Relaxed surfaces of LaHfN2 (R-3m)

Miller indices refer to the conventional cell with roughly a = 3.4 Å, c = 16.6 Å. A slab's termination, or an adsorbate's site, needn't be the most stable one. Unless it was free, the lattice is the bulk crystal's, which may come from another functional.

A (10-17) slab (14 Hf, 14 La and 28 N atoms), relaxed in r2SCAN:
56
Lattice="6.6853 0 0 -1.6713 8.9795 0 0 0 28.992" pbc="T T F"
La 5.01 8.405 7.755
N -0.105 7.003 8.576
N 3.449 7.01 8.585
Hf 1.671 5.691 8.971
N 3.299 4.139 9.143
Hf 5.016 5.504 9.109
N 0.05 4.157 9.224
La 1.68 2.266 9.562
La 4.987 2.172 9.659
N 0 0.241 10.197
N 3.347 0.337 10.424
Hf 3.329 7.836 10.683
Hf 0.026 7.86 10.671
N 1.674 6.314 10.923
N 5.011 6.271 11.02
La 3.33 4.343 11.716
La 0.011 4.358 11.734
N 1.659 2.466 12.28
N 5.025 2.464 12.28
Hf 0.005 0.996 12.577
Hf 3.336 0.972 12.567
N -0.011 8.463 12.787
N 3.357 8.462 12.796
La 1.679 6.545 13.566
La 5.007 6.555 13.567
N 0.002 4.647 14.312
N 3.341 4.629 14.302
Hf 1.679 3.129 14.503
Hf 5.006 3.134 14.489
N -0.002 1.617 14.68
N 3.345 1.634 14.69
La 0.007 8.688 15.425
La 3.335 8.698 15.426
N 1.657 6.781 16.196
N 5.025 6.779 16.205
Hf -0.005 5.267 16.415
Hf 3.349 5.291 16.425
N 1.66 3.799 16.712
N 5.026 3.798 16.711
La -0.011 1.906 17.258
La 3.355 1.921 17.276
N 0.003 8.972 17.972
N 3.34 8.929 18.069
Hf 1.685 7.407 18.309
Hf 4.988 7.383 18.321
N 3.338 5.927 18.568
N 0 6.023 18.795
La 1.698 4.092 19.333
La 5.005 3.998 19.43
N -0.05 2.106 19.768
N 3.386 2.125 19.849
Hf 1.67 0.76 19.883
Hf 5.015 0.572 20.021
N 1.565 8.233 20.407
N 5.119 8.24 20.416
La 0.004 6.838 21.237
